Relaxed structures from a DFT study of Mn substituting for Al at the Σ3 (112)[1-10] symmetric tilt grain boundary in CsCl-type RuAl

They can include metastable forms and reference structures, such as a clean host or a free molecule. Learned potentials proposed many of the starting structures, and made any amorphous part.

A periodic cell (Al63MnRu64, net moment 1.8 μB), relaxed in r2SCAN:
128
Lattice="11.9321 0 0 0 11.9321 0 0 0 11.9321" pbc="T T T"
Ru 0.005 0.008 0.006
Ru 2.975 0.008 0.007
Ru 5.96 -0.001 -0.001
Ru 8.954 -0.001 0
Ru 0.006 2.975 0.007
Ru 2.975 2.975 0.006
Ru 5.96 2.984 -0.001
Ru 8.954 2.984 -0.001
Ru 2.983 5.96 0
Ru 5.966 5.966 0.002
Ru 8.948 5.966 0.002
Ru 11.93 5.96 0
Ru 5.966 8.948 0.002
Ru 8.948 8.949 0.002
Ru 2.983 8.956 0
Ru 11.93 8.955 0
Mn 1.49 1.491 1.492
Al 4.472 1.492 1.491
Al 7.457 1.491 1.492
Al 10.441 1.491 1.493
Al 1.491 4.471 1.492
Al 4.474 4.474 1.491
Al 7.457 4.47 1.492
Al 10.439 4.475 1.493
Al 1.49 7.457 1.492
Al 4.47 7.457 1.492
Al 7.457 7.457 1.492
Al 10.443 7.457 1.492
Al 1.49 10.444 1.492
Al 4.475 10.44 1.491
Al 7.457 10.445 1.492
Al 10.439 10.441 1.493
Ru 0.006 0.008 2.978
Ru 2.976 0.008 2.977
Ru 5.959 -0.001 2.985
Ru 8.954 -0.001 2.985
Ru 0.006 2.975 2.978
Ru 2.976 2.975 2.978
Ru 5.959 2.984 2.985
Ru 8.954 2.984 2.985
Ru 2.983 5.96 2.984
Ru 5.965 5.966 2.982
Ru 8.947 5.967 2.982
Ru 11.93 5.96 2.984
Ru 5.966 8.949 2.982
Ru 8.947 8.948 2.982
Ru 2.983 8.955 2.984
Ru 11.931 8.955 2.984
Al 1.491 1.492 4.474
Al 4.475 1.491 4.476
Al 7.456 1.491 4.472
Al 10.438 1.492 4.476
Al 1.491 4.475 4.475
Al 4.483 4.484 4.484
Al 7.456 4.474 4.475
Al 10.43 4.484 4.483
Al 1.49 7.457 4.471
Al 4.474 7.457 4.474
Al 7.456 7.457 4.472
Al 10.44 7.457 4.474
Al 1.491 10.44 4.475
Al 4.483 10.432 4.484
Al 7.456 10.441 4.475
Al 10.43 10.431 4.483
Ru 5.965 0.001 5.967
Ru 8.948 0.001 5.967
Ru 2.983 2.985 5.961
Ru 5.965 2.982 5.967
Ru 8.948 2.982 5.967
Ru 11.93 2.984 5.96
Ru 0.001 5.966 5.967
Ru 2.981 5.966 5.967
Ru 5.967 5.968 5.969
Ru 8.946 5.969 5.969
Ru 0.001 8.949 5.967
Ru 2.981 8.948 5.966
Ru 5.967 8.946 5.969
Ru 8.946 8.946 5.969
Ru 2.983 11.931 5.961
Ru 11.93 11.93 5.96
Al 1.49 1.491 7.458
Al 4.469 1.491 7.458
Al 7.457 1.491 7.458
Al 10.444 1.491 7.458
Al 1.49 4.471 7.458
Al 4.474 4.474 7.458
Al 7.457 4.472 7.458
Al 10.44 4.474 7.458
Al 1.49 7.457 7.458
Al 4.471 7.457 7.459
Al 7.457 7.457 7.458
Al 10.443 7.457 7.458
Al 1.491 10.444 7.458
Al 4.473 10.441 7.458
Al 7.457 10.443 7.458
Al 10.44 10.441 7.458
Ru 5.966 0.001 8.949
Ru 8.948 0.001 8.949
Ru 5.965 2.982 8.949
Ru 8.948 2.981 8.949
Ru 2.98 5.966 8.95
Ru 5.967 5.969 8.948
Ru 8.946 5.969 8.947
Ru 0 8.948 8.949
Ru 2.981 8.949 8.95
Ru 5.967 8.946 8.948
Ru 8.946 8.946 8.947
Ru 2.983 2.984 8.956
Ru 11.93 2.984 8.956
Ru 0.001 5.967 8.95
Ru 2.983 11.931 8.956
Ru 11.93 11.931 8.956
Al 1.491 1.491 10.442
Al 4.475 1.491 10.44
Al 7.457 1.491 10.445
Al 10.438 1.491 10.44
Al 1.49 4.475 10.441
Al 4.483 4.484 10.433
Al 7.457 4.474 10.441
Al 10.43 4.483 10.432
Al 1.491 7.458 10.446
Al 4.473 7.458 10.442
Al 7.457 7.458 10.444
Al 10.44 7.458 10.442
Al 1.49 10.44 10.441
Al 4.483 10.431 10.433
Al 7.457 10.441 10.441
Al 10.431 10.431 10.432

A periodic cell (Al87MnRu88, net moment 1.5 μB), relaxed in r2SCAN with the first 24 atoms held:
176
Lattice="8.4373 5.1668 0 -8.4373 5.1668 0 0 0 27.0687" pbc="T T T"
Al 1.055 0.953 0
Ru -3.164 3.517 0
Ru 1.055 3.517 0
Ru 5.273 3.517 0
Al -3.164 6.119 0
Al 1.055 6.119 0
Al 5.273 6.119 0
Ru 1.055 8.684 0
Ru -5.273 5.135 1.256
Ru -1.054 5.135 1.256
Ru 3.164 5.135 1.256
Ru 7.382 5.135 1.256
Al -1.054 2.572 1.362
Al 3.164 2.572 1.362
Al -1.055 7.739 1.362
Al 3.164 7.739 1.362
Al -1.054 2.572 25.707
Al 3.164 2.572 25.707
Al -1.055 7.739 25.707
Al 3.164 7.739 25.707
Ru -5.273 5.135 25.813
Ru -1.054 5.135 25.813
Ru 3.164 5.135 25.813
Ru 7.382 5.135 25.813
Ru 1.054 1.679 2.456
Al -3.165 4.267 2.516
Al 1.053 4.267 2.516
Al 5.272 4.267 2.517
Ru -3.166 6.846 2.456
Ru 1.054 6.846 2.456
Ru 5.272 6.846 2.456
Al 1.053 9.434 2.517
Al -1.056 0.875 3.745
Ru -5.274 3.453 3.737
Ru -1.056 3.452 3.738
Ru 3.162 3.453 3.737
Al -5.275 6.042 3.746
Al -1.056 6.04 3.741
Al 3.162 6.042 3.745
Ru -1.056 8.619 3.736
Al -3.165 2.57 4.921
Al 1.053 2.57 4.921
Ru -7.383 5.161 4.931
Ru -3.164 5.161 4.93
Ru 1.053 5.161 4.93
Ru 5.272 5.161 4.931
Al -3.166 7.737 4.92
Al 1.054 7.737 4.92
Ru -1.056 1.736 6.168
Al -5.272 4.323 6.169
Al -1.055 4.32 6.171
Al 3.162 4.323 6.169
Ru -5.275 6.904 6.169
Ru -1.056 6.901 6.162
Ru 3.163 6.905 6.169
Al -1.055 9.487 6.168
Al 1.053 0.848 7.367
Ru -3.165 3.431 7.367
Ru 1.056 3.431 7.367
Ru 5.271 3.433 7.362
Al -3.164 6.015 7.365
Al 1.053 6.015 7.364
Al 5.274 6.015 7.366
Ru 1.058 8.599 7.363
Al -1.054 2.596 8.614
Al 3.167 2.6 8.615
Ru -5.272 5.176 8.603
Ru -1.055 5.171 8.603
Ru 3.162 5.176 8.602
Ru 7.382 5.17 8.6
Al -1.054 7.758 8.59
Al 3.162 7.766 8.615
Ru 1.059 1.718 9.801
Al -3.163 4.297 9.789
Al 1.054 4.296 9.789
Al 5.274 4.297 9.784
Ru -3.156 6.889 9.798
Ru 1.048 6.889 9.798
Ru 5.27 6.885 9.802
Al 1.054 9.463 9.785
Al -1.054 0.903 11.005
Al -5.268 6.076 11.016
Al -1.054 6.058 11.017
Al 3.159 6.076 11.016
Ru -5.277 3.499 11.079
Ru -1.054 3.488 11.087
Ru 3.168 3.499 11.079
Ru -1.056 8.649 11.07
Al -3.169 2.602 12.172
Al 1.06 2.603 12.172
Al -3.168 7.77 12.179
Al 1.057 7.771 12.179
Ru -7.421 5.199 12.272
Ru -3.166 5.205 12.274
Ru 1.054 5.204 12.274
Ru 5.311 5.197 12.274
Ru -1.054 1.624 13.534
Al -5.286 4.226 13.533
Al -1.057 4.245 13.533
Al 3.172 4.225 13.534
Ru -5.295 6.814 13.534
Ru 3.181 6.814 13.534
Ru -1.058 6.882 13.533
Mn -1.053 9.409 13.533
Ru -7.424 5.202 14.794
Ru -3.168 5.208 14.793
Ru 1.052 5.207 14.793
Ru 5.31 5.201 14.792
Al -3.169 2.605 14.894
Al 1.06 2.606 14.895
Al -3.168 7.774 14.887
Al 1.057 7.774 14.887
Ru -5.276 3.502 15.987
Ru -1.054 3.491 15.979
Ru 3.168 3.502 15.987
Ru -1.055 8.652 15.996
Al -1.056 0.906 16.063
Al -5.27 6.078 16.052
Al -1.056 6.061 16.051
Al 3.158 6.078 16.052
Ru 1.057 1.721 17.265
Al -3.162 4.299 17.279
Al 1.055 4.299 17.279
Al 5.275 4.299 17.283
Ru -3.157 6.892 17.268
Ru 1.046 6.892 17.268
Ru 5.269 6.888 17.265
Al 1.055 9.466 17.282
Al -1.056 2.599 18.453
Al 3.166 2.602 18.452
Ru -5.271 5.178 18.465
Ru -1.054 5.173 18.464
Ru 3.163 5.179 18.465
Ru 7.383 5.173 18.468
Al -1.056 7.761 18.477
Al 3.16 7.769 18.452
Al 1.055 0.85 19.701
Ru -3.167 3.432 19.701
Ru 1.054 3.432 19.701
Ru 5.269 3.434 19.705
Al -3.163 6.016 19.703
Al 1.054 6.016 19.703
Al 5.275 6.017 19.701
Ru 1.056 8.601 19.705
Ru -1.054 1.737 20.9
Al -5.274 4.324 20.899
Al -1.057 4.321 20.897
Al 3.16 4.324 20.899
Ru -5.274 6.906 20.899
Ru -1.055 6.902 20.906
Ru 3.165 6.906 20.899
Al -1.057 9.488 20.901
Al -3.164 2.571 22.148
Al 1.055 2.571 22.147
Ru -7.384 5.162 22.137
Ru -3.165 5.161 22.138
Ru 1.052 5.161 22.138
Ru 5.271 5.162 22.138
Al -3.165 7.737 22.148
Al 1.055 7.737 22.148
Al -1.058 0.875 23.323
Ru -5.274 3.453 23.332
Ru -1.055 3.452 23.331
Ru 3.163 3.453 23.332
Al -5.276 6.042 23.323
Al -1.058 6.04 23.327
Al 3.161 6.042 23.323
Ru -1.055 8.619 23.332
Ru 1.053 1.678 24.613
Al -3.164 4.267 24.552
Al 1.054 4.267 24.552
Al 5.273 4.267 24.552
Ru -3.166 6.845 24.614
Ru 1.053 6.845 24.614
Ru 5.272 6.845 24.613
Al 1.054 9.434 24.552

A periodic cell (Al87MnRu88, net moment 2 μB), relaxed in r2SCAN with the first 24 atoms held:
176
Lattice="8.4373 5.1668 0 -8.4373 5.1668 0 0 0 27.0687" pbc="T T T"
Al 1.055 0.953 0
Ru -3.164 3.517 0
Ru 1.055 3.517 0
Ru 5.273 3.517 0
Al -3.164 6.119 0
Al 1.055 6.119 0
Al 5.273 6.119 0
Ru 1.055 8.684 0
Ru -5.273 5.135 1.256
Ru -1.054 5.135 1.256
Ru 3.164 5.135 1.256
Ru 7.382 5.135 1.256
Al -1.054 2.572 1.362
Al 3.164 2.572 1.362
Al -1.055 7.739 1.362
Al 3.164 7.739 1.362
Al -1.054 2.572 25.707
Al 3.164 2.572 25.707
Al -1.055 7.739 25.707
Al 3.164 7.739 25.707
Ru -5.273 5.135 25.813
Ru -1.054 5.135 25.813
Ru 3.164 5.135 25.813
Ru 7.382 5.135 25.813
Ru 1.053 1.681 2.456
Al -3.165 4.269 2.516
Al 1.053 4.269 2.517
Al 5.272 4.27 2.518
Ru -3.166 6.848 2.456
Ru 1.054 6.848 2.456
Ru 5.272 6.848 2.457
Al 1.054 9.436 2.517
Al -1.056 0.878 3.746
Ru -5.273 3.456 3.738
Ru -1.057 3.456 3.738
Ru 3.162 3.456 3.738
Al -5.276 6.045 3.745
Al -1.056 6.045 3.745
Al 3.162 6.045 3.746
Ru -1.055 8.623 3.738
Al -3.165 2.574 4.924
Al 1.052 2.574 4.921
Ru -7.383 5.165 4.932
Ru -3.165 5.166 4.928
Ru 1.054 5.165 4.931
Ru 5.273 5.165 4.934
Al -3.165 7.743 4.924
Al 1.055 7.741 4.921
Ru -1.055 1.743 6.171
Al -5.272 4.328 6.171
Al -1.056 4.329 6.17
Al 3.166 4.327 6.171
Ru -5.274 6.91 6.169
Ru -1.055 6.91 6.168
Ru 3.163 6.909 6.171
Al -1.056 9.494 6.172
Al 1.057 0.855 7.367
Ru -3.163 3.442 7.369
Ru 1.053 3.441 7.364
Ru 5.274 3.435 7.376
Al -3.164 6.023 7.356
Al 1.051 6.022 7.367
Al 5.274 6.021 7.366
Ru 1.058 8.607 7.364
Al -1.055 2.611 8.614
Al 3.162 2.609 8.609
Ru -5.26 5.192 8.605
Ru -1.067 5.192 8.605
Ru 3.162 5.182 8.605
Ru 7.385 5.182 8.606
Al -1.051 7.775 8.609
Al 3.166 7.778 8.614
Ru 1.055 1.733 9.798
Al -3.163 4.311 9.796
Al 1.04 4.31 9.777
Al 5.274 4.316 9.8
Ru -3.164 6.917 9.837
Ru 1.056 6.899 9.799
Ru 5.274 6.898 9.798
Al 1.071 9.476 9.777
Al -1.056 0.914 11.012
Al -5.279 6.077 11.022
Al -1.048 6.079 11.023
Al 3.167 6.08 11.011
Ru -5.269 3.502 11.083
Ru -1.058 3.503 11.082
Ru 3.16 3.495 11.072
Ru -1.049 8.663 11.072
Al -3.164 2.616 12.175
Al 1.046 2.598 12.173
Mn -3.164 7.8 12.226
Al 1.063 7.764 12.174
Ru -7.395 5.196 12.27
Ru -3.166 5.235 12.281
Ru 1.067 5.196 12.27
Ru 5.273 5.211 12.263
Ru -1.065 1.649 13.531
Al -5.284 4.223 13.534
Al -1.049 4.224 13.533
Al 3.181 4.215 13.533
Ru -5.289 6.826 13.525
Ru -1.043 6.827 13.526
Ru 3.171 6.815 13.53
Al -1.075 9.382 13.533
Ru -7.4 5.193 14.788
Ru -3.167 5.179 14.793
Ru 1.067 5.193 14.787
Ru 5.271 5.175 14.804
Al -3.163 2.573 14.894
Al 1.051 2.59 14.894
Al -3.163 7.743 14.877
Al 1.06 7.757 14.894
Al -1.061 0.894 16.048
Ru -5.268 3.483 15.984
Ru -1.057 3.484 15.983
Ru 3.164 3.478 15.991
Al -5.28 6.057 16.041
Al -1.05 6.057 16.041
Al 3.169 6.061 16.048
Ru -1.052 8.645 15.991
Ru 1.053 1.708 17.269
Al -3.162 4.283 17.284
Al 1.054 4.285 17.275
Al 5.275 4.283 17.28
Ru -3.165 6.873 17.259
Ru 1.055 6.874 17.268
Ru 5.273 6.875 17.272
Al 1.059 9.452 17.275
Al -1.056 2.593 18.452
Al 3.164 2.591 18.452
Ru -5.273 5.169 18.461
Ru -1.053 5.169 18.461
Ru 3.164 5.167 18.463
Ru 7.384 5.167 18.463
Al -1.057 7.758 18.452
Al 3.163 7.76 18.452
Al 1.056 0.841 19.703
Ru -3.165 3.424 19.703
Ru 1.054 3.425 19.699
Ru 5.272 3.424 19.701
Al -3.163 6.008 19.699
Al 1.055 6.007 19.703
Al 5.274 6.005 19.703
Ru 1.053 8.592 19.7
Ru -1.055 1.732 20.898
Al -5.275 4.317 20.896
Al -1.056 4.317 20.896
Al 3.162 4.316 20.897
Ru -5.273 6.898 20.898
Ru -1.055 6.899 20.898
Ru 3.164 6.899 20.898
Al -1.056 9.483 20.897
Al -3.164 2.564 22.148
Al 1.054 2.565 22.146
Ru -7.384 5.155 22.137
Ru -3.166 5.156 22.135
Ru 1.053 5.155 22.137
Ru 5.271 5.155 22.136
Al -3.164 7.731 22.147
Al 1.055 7.732 22.146
Al -1.057 0.871 23.322
Ru -5.274 3.448 23.33
Ru -1.055 3.448 23.33
Ru 3.163 3.448 23.33
Al -5.276 6.037 23.323
Al -1.058 6.037 23.322
Al 3.162 6.038 23.322
Ru -1.055 8.615 23.33
Ru 1.053 1.675 24.613
Al -3.164 4.265 24.55
Al 1.054 4.264 24.551
Al 5.273 4.264 24.55
Ru -3.166 6.843 24.613
Ru 1.053 6.842 24.613
Ru 5.272 6.842 24.614
Al 1.054 9.431 24.551

A periodic cell (Al87MnRu88, net moment 1.4 μB), relaxed in r2SCAN with the first 24 atoms held:
176
Lattice="8.4373 5.1668 0 -8.4373 5.1668 0 0 0 27.0687" pbc="T T T"
Al 1.055 0.953 0
Ru -3.164 3.517 0
Ru 1.055 3.517 0
Ru 5.273 3.517 0
Al -3.164 6.119 0
Al 1.055 6.119 0
Al 5.273 6.119 0
Ru 1.055 8.684 0
Ru -5.273 5.135 1.256
Ru -1.054 5.135 1.256
Ru 3.164 5.135 1.256
Ru 7.382 5.135 1.256
Al -1.054 2.572 1.362
Al 3.164 2.572 1.362
Al -1.055 7.739 1.362
Al 3.164 7.739 1.362
Al -1.054 2.572 25.707
Al 3.164 2.572 25.707
Al -1.055 7.739 25.707
Al 3.164 7.739 25.707
Ru -5.273 5.135 25.813
Ru -1.054 5.135 25.813
Ru 3.164 5.135 25.813
Ru 7.382 5.135 25.813
Ru 1.053 1.679 2.456
Al -3.166 4.268 2.517
Al 1.054 4.268 2.517
Al 5.272 4.268 2.518
Ru -3.166 6.846 2.457
Ru 1.054 6.846 2.456
Ru 5.272 6.846 2.456
Al 1.053 9.435 2.517
Al -1.056 0.876 3.747
Ru -5.275 3.454 3.738
Ru -1.056 3.452 3.731
Ru 3.163 3.454 3.738
Al -5.277 6.043 3.747
Al -1.056 6.042 3.745
Al 3.164 6.043 3.747
Ru -1.056 8.62 3.74
Al -3.164 2.572 4.921
Al 1.053 2.572 4.921
Ru -7.384 5.162 4.933
Ru -3.166 5.164 4.929
Ru 1.055 5.164 4.93
Ru 5.274 5.162 4.933
Al -3.164 7.739 4.925
Al 1.053 7.739 4.925
Al -1.054 4.321 6.149
Ru -1.055 1.738 6.171
Al -5.272 4.325 6.173
Al 3.163 4.326 6.173
Ru -5.276 6.909 6.169
Ru -1.055 6.902 6.173
Ru 3.165 6.908 6.169
Al -1.054 9.49 6.173
Al 1.054 0.852 7.367
Ru -3.153 3.443 7.365
Ru 1.046 3.442 7.365
Ru 5.27 3.434 7.374
Al -3.165 6.021 7.362
Al 1.056 6.021 7.363
Al 5.273 6.02 7.367
Ru 1.059 8.6 7.375
Al -1.054 2.603 8.612
Al 3.149 2.612 8.608
Ru -5.269 5.188 8.605
Ru -1.055 5.184 8.606
Ru 3.159 5.188 8.606
Ru 7.382 5.176 8.608
Al -1.053 7.769 8.613
Al 3.182 7.779 8.607
Ru 1.048 1.727 9.801
Al -3.16 4.304 9.792
Al 1.05 4.304 9.792
Al 5.271 4.304 9.791
Ru -3.154 6.889 9.8
Ru 1.046 6.89 9.801
Ru 5.281 6.893 9.801
Al 1.059 9.472 9.791
Al -1.054 0.896 11.02
Mn -1.055 6.048 11.022
Al -5.277 6.077 11.012
Al 3.168 6.077 11.013
Ru -5.273 3.496 11.078
Ru -1.055 3.498 11.077
Ru 3.164 3.496 11.078
Ru -1.054 8.642 11.071
Al -3.165 2.609 12.177
Al 1.055 2.61 12.176
Al -3.159 7.775 12.173
Al 1.051 7.777 12.175
Ru -7.385 5.212 12.273
Ru -3.158 5.219 12.267
Ru 1.047 5.221 12.268
Ru 5.274 5.211 12.273
Ru -1.056 1.663 13.531
Al -5.289 4.209 13.54
Al -1.057 4.236 13.523
Al 3.176 4.209 13.539
Ru -5.272 6.811 13.528
Ru -1.057 6.838 13.524
Ru 3.16 6.81 13.528
Al -1.057 9.397 13.53
Ru -7.389 5.196 14.796
Ru -3.173 5.19 14.786
Ru 1.059 5.19 14.786
Ru 5.274 5.196 14.795
Al -3.166 2.591 14.897
Al 1.058 2.591 14.896
Al -3.153 7.755 14.893
Al 1.045 7.755 14.893
Ru -5.279 3.482 15.989
Ru -1.054 3.491 15.982
Ru 3.171 3.482 15.989
Al -5.276 6.062 16.049
Al -1.056 6.07 16.039
Al 3.164 6.063 16.049
Ru -1.053 8.663 15.995
Al -1.056 0.904 16.051
Ru 1.054 1.714 17.272
Al -3.165 4.29 17.275
Al 1.059 4.29 17.276
Al 5.275 4.29 17.282
Ru -3.164 6.878 17.269
Ru 1.053 6.878 17.27
Ru 5.272 6.881 17.273
Al 1.056 9.457 17.282
Al -1.056 2.6 18.452
Al 3.164 2.596 18.454
Ru -5.273 5.172 18.464
Ru -1.054 5.174 18.459
Ru 3.165 5.172 18.464
Ru 7.383 5.176 18.467
Al -1.056 7.765 18.454
Al 3.161 7.762 18.454
Al 1.056 0.844 19.705
Ru -3.166 3.428 19.7
Ru 1.053 3.429 19.701
Ru 5.272 3.428 19.703
Al -3.163 6.01 19.703
Al 1.055 6.01 19.703
Al 5.273 6.011 19.705
Ru 1.052 8.595 19.703
Ru -1.055 1.736 20.899
Al -5.275 4.32 20.898
Al -1.057 4.321 20.895
Al 3.162 4.32 20.897
Ru -5.272 6.902 20.9
Ru -1.055 6.902 20.899
Ru 3.163 6.902 20.9
Al -1.057 9.487 20.899
Al -3.165 2.567 22.147
Al 1.055 2.567 22.147
Ru -7.384 5.158 22.138
Ru -3.166 5.157 22.137
Ru 1.052 5.158 22.137
Ru 5.271 5.158 22.138
Al -3.164 7.734 22.148
Al 1.054 7.734 22.148
Al -1.058 0.872 23.323
Ru -1.055 3.45 23.33
Ru -5.274 3.45 23.331
Ru 3.163 3.45 23.331
Al -5.276 6.04 23.323
Al -1.058 6.039 23.322
Al 3.16 6.04 23.323
Ru -1.055 8.617 23.331
Ru 1.053 1.677 24.613
Al -3.164 4.265 24.552
Al 1.054 4.265 24.551
Al 5.273 4.265 24.552
Ru -3.166 6.843 24.613
Ru 1.053 6.843 24.614
Ru 5.271 6.843 24.613
Al 1.054 9.432 24.552

A slab (Al87MnRu88, net moment 10.2 μB), relaxed in r2SCAN with the first 24 atoms held:
176
Lattice="8.4373 5.1668 0 -8.4373 5.1668 0 0 0 38.54" pbc="T T F"
Al -1.054 2.571 17.3
Al 3.165 2.571 17.3
Al -1.054 7.738 17.3
Al 3.165 7.738 17.3
Ru -5.272 5.135 17.399
Ru -1.054 5.135 17.399
Ru 3.165 5.136 17.399
Ru 7.383 5.135 17.399
Al 1.055 0.956 18.665
Ru -3.163 3.521 18.657
Ru 1.055 3.522 18.657
Ru 5.274 3.521 18.657
Al -3.163 6.123 18.665
Al 1.055 6.123 18.665
Al 5.274 6.123 18.665
Ru 1.055 8.688 18.657
Ru -5.272 5.139 19.915
Ru -1.054 5.139 19.915
Ru 3.165 5.139 19.915
Ru 7.383 5.139 19.915
Al -1.054 2.576 20.02
Al 3.165 2.576 20.02
Al -1.054 7.743 20.02
Al 3.165 7.743 20.02
Al -3.165 2.477 6.499
Al 1.054 2.477 6.499
Ru -7.38 5.082 6.529
Ru -3.161 5.082 6.528
Ru 1.057 5.082 6.529
Ru 5.276 5.082 6.529
Al -3.165 7.643 6.499
Al 1.054 7.643 6.499
Ru -5.274 3.548 7.521
Ru -1.055 3.548 7.521
Ru 3.163 3.548 7.521
Ru -1.055 8.715 7.521
Al -1.052 0.948 7.648
Al -5.271 6.115 7.648
Al -1.052 6.115 7.648
Al 3.166 6.115 7.648
Ru 1.056 1.722 8.864
Al -3.163 4.294 8.9
Al 1.056 4.295 8.901
Al 5.274 4.294 8.901
Ru -3.162 6.888 8.864
Ru 1.056 6.888 8.864
Ru 5.275 6.888 8.864
Al 1.056 9.461 8.901
Al -1.053 2.615 10.022
Al 3.166 2.615 10.022
Al -1.053 7.782 10.022
Al 3.166 7.782 10.022
Ru -5.272 5.185 10.065
Ru -1.054 5.185 10.065
Ru 3.165 5.185 10.065
Ru 7.383 5.185 10.065
Al 1.056 0.852 11.297
Ru -3.163 3.432 11.286
Ru 1.055 3.433 11.286
Ru 5.274 3.433 11.286
Al -3.163 6.019 11.297
Al 1.056 6.019 11.297
Al 5.275 6.019 11.297
Ru 1.055 8.599 11.286
Ru -1.053 1.729 12.478
Al -5.273 4.315 12.492
Al -1.054 4.315 12.492
Al 3.164 4.315 12.492
Ru -5.272 6.896 12.478
Ru -1.054 6.896 12.478
Ru 3.165 6.896 12.478
Al -1.054 9.482 12.492
Al -3.163 2.566 13.734
Al 1.056 2.566 13.734
Ru -7.383 5.157 13.729
Ru -3.164 5.157 13.729
Ru 1.054 5.157 13.729
Ru 5.273 5.157 13.728
Al -3.163 7.733 13.734
Al 1.056 7.733 13.734
Al -1.056 0.875 14.908
Ru -1.054 3.45 14.921
Ru 3.164 3.45 14.921
Ru -5.273 3.45 14.921
Al -5.275 6.041 14.909
Al -1.056 6.041 14.908
Al 3.162 6.041 14.908
Ru -1.054 8.617 14.921
Al -3.164 4.267 16.141
Al 1.054 4.267 16.141
Al 5.273 4.267 16.141
Al 1.055 9.434 16.141
Ru 1.054 1.681 16.205
Ru -3.165 6.847 16.205
Ru 1.054 6.847 16.205
Ru 5.272 6.847 16.204
Ru 1.053 1.69 21.118
Ru -3.165 6.856 21.119
Ru 1.054 6.856 21.119
Ru 5.273 6.856 21.119
Al -3.164 4.277 21.178
Al 1.055 4.277 21.177
Al 5.273 4.276 21.177
Al 1.054 9.444 21.177
Al -1.056 0.876 22.403
Ru -5.273 3.457 22.394
Ru -1.055 3.456 22.392
Ru 3.165 3.458 22.395
Al -5.276 6.044 22.401
Al -1.056 6.043 22.401
Al 3.163 6.044 22.401
Ru -1.054 8.623 22.397
Al -3.164 2.583 23.592
Al 1.056 2.583 23.592
Ru -7.383 5.17 23.595
Ru -3.164 5.172 23.595
Ru 1.055 5.172 23.595
Ru 5.273 5.17 23.595
Al -3.162 7.75 23.594
Al 1.055 7.75 23.594
Ru -1.053 1.736 24.826
Al -5.272 4.317 24.824
Al -1.054 4.317 24.814
Al 3.163 4.318 24.825
Ru -5.271 6.902 24.824
Ru -1.053 6.897 24.828
Ru 3.165 6.902 24.823
Al -1.054 9.484 24.826
Al 1.057 0.863 26.029
Ru 1.047 3.45 26.05
Ru -3.154 3.45 26.049
Al -3.161 6.03 26.033
Al 1.056 6.029 26.032
Al 5.274 6.03 26.029
Ru 5.273 3.442 26.053
Ru 1.058 8.608 26.054
Al 3.157 2.595 27.244
Al -1.053 7.757 27.248
Al 3.175 7.761 27.243
Al -1.053 2.597 27.254
Ru -5.269 5.174 27.252
Ru -1.052 5.176 27.273
Ru 3.163 5.174 27.253
Ru 7.384 5.173 27.255
Ru 1.052 1.746 28.465
Al -3.165 4.334 28.513
Al 1.061 4.335 28.514
Al 5.275 4.337 28.503
Ru -3.14 6.9 28.477
Ru 1.033 6.901 28.477
Ru 5.278 6.912 28.465
Al 1.058 9.505 28.502
Al -1.054 0.871 29.64
Al -5.282 6.021 29.627
Al 3.174 6.022 29.63
Ru -5.289 3.442 29.67
Ru 3.182 3.441 29.672
Ru -1.054 3.467 29.68
Mn -1.053 6.043 29.699
Ru -1.052 8.628 29.657
Al -3.179 2.668 30.887
Al 1.072 2.67 30.887
Al -3.129 7.831 30.894
Al 1.027 7.831 30.895
Ru -7.386 5.273 30.997
Ru -3.193 5.263 30.989
Ru 1.084 5.264 30.99
Ru 5.277 5.272 30.997
Ru -1.053 1.685 31.997
Al -5.31 4.179 32.038
Al 3.2 4.18 32.04
Al -1.055 4.27 32.024
Ru -5.238 6.784 31.999
Ru 3.134 6.784 32.002
Ru -1.051 6.856 32.042
Al -1.055 9.416 32.016
